Relaxed crystal structures

Cd2As3Cl (C2/c), relaxed in r2SCAN+rVV10:
{"group": "C2/c", "cell": {"a": 8.201, "b": 9.36, "c": 8.02, "beta": 102.21}, "sites": [["Cd", "8f", 0.2359, 0.1548, 0.2974], ["As", "4e", 0, 0.7904, 0.25], ["As", "8f", 0.1302, 0.0471, 0.9752], ["Cl", "4e", 0, 0.3546, 0.25]]}

Cd2P3Cl (C2/c), relaxed in r2SCAN+rVV10:
{"group": "C2/c", "cell": {"a": 7.987, "b": 8.998, "c": 7.55, "beta": 100.96}, "sites": [["Cd", "8f", 0.2445, 0.1517, 0.291], ["P", "4e", 0, 0.8032, 0.25], ["P", "8f", 0.1169, 0.0467, 0.9673], ["Cl", "4e", 0, 0.3653, 0.25]]}

Cd2Br3Cl (R-3m), relaxed in r2SCAN+rVV10:
{"group": "R-3m", "cell": {"a": 7.883, "c": 18.651}, "sites": [["Cd", "3a", 0, 0, 0], ["Cd", "9e", 0.5, 0, 0], ["Cl", "6c", 0, 0, 0.2584], ["Br", "18h", 0.5002, 0.4998, 0.2486]]}

Cu3Br2Cl (Imm2), relaxed in r2SCAN+rVV10:
{"group": "Imm2", "cell": {"a": 3.906, "b": 11.724, "c": 5.504}, "sites": [["Cu", "2b", 0, 0.5, 0.272], ["Cu", "4d", 0, 0.1601, 0.234], ["Br", "4d", 0, 0.3355, -0.0018], ["Cl", "2a", 0, 0, -0.0058]]}

CuCl (F-43m), relaxed in r2SCAN+rVV10:
{"group": "F-43m", "cell": {"a": 5.324}, "sites": [["Cu", "4a", 0, 0, 0], ["Cl", "4c", 0.25, 0.25, 0.25]]}

Cu3I2Cl (Cc), relaxed in r2SCAN+rVV10:
{"group": "Cc", "cell": {"a": 7.083, "b": 12.173, "c": 7.087, "beta": 109.96}, "sites": [["Cu", "4a", 0.349, 0.0858, 0.116], ["Cu", "4a", 0.3876, 0.4291, 0.149], ["Cu", "4a", 0.3851, 0.7334, 0.1184], ["I", "4a", -0.0002, 0.4156, 0.0036], ["I", "4a", 0.0002, 0.7561, 0.0042], ["Cl", "4a", -0.001, 0.0779, 0.0011]]}

Cu3I2Cl (C2/m), relaxed in r2SCAN+rVV10:
{"group": "C2/m", "cell": {"a": 6.872, "b": 11.935, "c": 7.141, "beta": 87.39}, "sites": [["Cu", "4i", 0.661, 0, 0.1034], ["Cu", "8j", 0.1651, 0.166, 0.0895], ["I", "8j", 0.323, 0.3333, 0.2739], ["Cl", "4i", 0.3237, 0, 0.2209]]}

Cu3Br2Cl (C2/m), relaxed in r2SCAN+rVV10:
{"group": "C2/m", "cell": {"a": 6.622, "b": 11.471, "c": 6.585, "beta": 89.17}, "sites": [["Cu", "4i", 0.6603, 0, 0.1103], ["Cu", "8j", 0.1676, 0.1648, 0.0992], ["Br", "8j", 0.3304, 0.333, 0.2748], ["Cl", "4i", 0.3285, 0, 0.2493]]}

Cu3I2Cl (Pnma), relaxed in r2SCAN+rVV10:
{"group": "Pnma", "cell": {"a": 6.893, "b": 4.04, "c": 20.183}, "sites": [["Cu", "4c", 0.0993, 0.25, 0.0307], ["Cu", "4c", 0.9023, 0.25, 0.1447], ["Cu", "4c", 0.915, 0.25, 0.8005], ["I", "4c", 0.7261, 0.25, 0.0303], ["I", "4c", 0.277, 0.25, 0.1484], ["Cl", "4c", 0.2475, 0.25, 0.8058]]}

Cu3I2Cl (P-3m1), relaxed in r2SCAN+rVV10:
{"group": "P-3m1", "cell": {"a": 4.007, "c": 20.489}, "sites": [["Cu", "2d", "1/3", "2/3", 0.9687], ["Cu", "2d", "1/3", "2/3", 0.3216], ["Cu", "2d", "1/3", "2/3", 0.6117], ["I", "2d", "1/3", "2/3", 0.0947], ["I", "2d", "1/3", "2/3", 0.7389], ["Cl", "2d", "1/3", "2/3", 0.433]]}

Cu3I2Cl (C2/m), relaxed in r2SCAN:
{"group": "C2/m", "cell": {"a": 6.968, "b": 12.005, "c": 7.491, "beta": 87.49}, "sites": [["Cu", "4i", 0.6694, 0, 0.1084], ["Cu", "8j", 0.1653, 0.1664, 0.0843], ["I", "8j", 0.3283, 0.3311, 0.2632], ["Cl", "4i", 0.3284, 0, 0.2015]]}

Mg2P3Cl (C2/c), relaxed in r2SCAN:
{"group": "C2/c", "cell": {"a": 7.913, "b": 8.948, "c": 7.749, "beta": 100.38}, "sites": [["Mg", "8f", 0.2216, 0.1603, 0.259], ["P", "4e", 0, 0.8016, 0.25], ["P", "8f", 0.1174, 0.042, 0.957], ["Cl", "4e", 0, 0.3511, 0.25]]}

Pt2I3Cl (P21), relaxed in r2SCAN:
{"group": "P2_1", "cell": {"a": 6.68, "b": 8.818, "c": 6.928, "beta": 103.38}, "sites": [["Pt", "2a", 0.2136, 0.124, 0.757], ["Pt", "2a", 0.7742, 0.8717, 0.7535], ["I", "2a", -0.0224, 0.0735, 0.9989], ["I", "2a", 0.4461, 0.311, 0.9943], ["I", "2a", 0.5677, 0.6688, 0.5057], ["Cl", "2a", -0.0016, 0.9437, 0.5505]]}

Pt2I3Cl (P21/c), relaxed in r2SCAN+rVV10:
{"group": "P2_1/c", "cell": {"a": 12.654, "b": 8.694, "c": 6.721, "beta": 103.21}, "sites": [["Pt", "4e", 0.3829, 0.1356, 0.9955], ["Pt", "4e", 0.1391, 0.8731, 0.0025], ["I", "4e", 0.2577, 0.0789, 0.2371], ["I", "4e", 0.2738, 0.9219, 0.7689], ["I", "4e", 0.0197, 0.6676, 0.7666], ["Cl", "4e", 0.4825, 0.3124, 0.2406]]}

Cu3I2Cl (P21/c), relaxed in r2SCAN+rVV10:
{"group": "P2_1/n", "cell": {"a": 8.015, "b": 20.684, "c": 6.973, "beta": 88.63}, "sites": [["Cu", "4e", 0.1207, 0.027, 0.0935], ["Cu", "4e", 0.6316, 0.0288, 0.0987], ["Cu", "4e", 0.129, 0.1463, 0.8887], ["Cu", "4e", 0.6244, 0.1384, 0.9132], ["Cu", "4e", 0.3718, 0.1828, 0.0987], ["Cu", "4e", 0.8781, 0.1966, 0.1064], ["I", "4e", 0.1274, 0.0325, 0.723], ["I", "4e", 0.6276, 0.0274, 0.7299], ["I", "4e", 0.6265, 0.1407, 0.285], ["I", "4e", 0.8697, 0.1992, 0.7365], ["Cl", "4e", 0.119, 0.1373, 0.2255], ["Cl", "4e", 0.3816, 0.1976, 0.7652]]}

Cu3I2Cl (Pnnm), relaxed in r2SCAN+rVV10:
{"group": "Pnnm", "cell": {"a": 20.307, "b": 6.85, "c": 4.01}, "sites": [["Cu", "4g", 0.0564, 0.8985, 0], ["Cu", "4g", 0.6156, 0.4066, 0], ["Cu", "4g", 0.7286, 0.5859, 0], ["I", "4g", 0.0603, 0.2748, 0], ["I", "4g", 0.618, 0.7795, 0], ["Cl", "4g", 0.7265, 0.2475, 0]]}

Pt2I3Cl (P21), relaxed in r2SCAN:
{"group": "P2_1", "cell": {"a": 6.606, "b": 8.971, "c": 6.84, "beta": 103.09}, "sites": [["Pt", "2a", 0.2249, 0.13, 0.7629], ["Pt", "2a", 0.7701, 0.8616, 0.7632], ["I", "2a", -0.0227, 0.0681, 0.998], ["I", "2a", 0.014, 0.9292, 0.5327], ["I", "2a", 0.5461, 0.6793, 0.4979], ["Cl", "2a", 0.4226, 0.3014, 0.9946]]}

Pt2Br3Cl (P21), relaxed in r2SCAN:
{"group": "P2_1", "cell": {"a": 6.004, "b": 8.736, "c": 6.517, "beta": 100.67}, "sites": [["Pt", "2a", 0.2298, 0.128, 0.7505], ["Pt", "2a", 0.7681, 0.8647, 0.7636], ["Br", "2a", -0.0127, 0.0542, 0.9962], ["Br", "2a", 0.0094, 0.9401, 0.5203], ["Br", "2a", 0.5438, 0.6884, 0.5146], ["Cl", "2a", 0.4405, 0.2991, 0.9829]]}
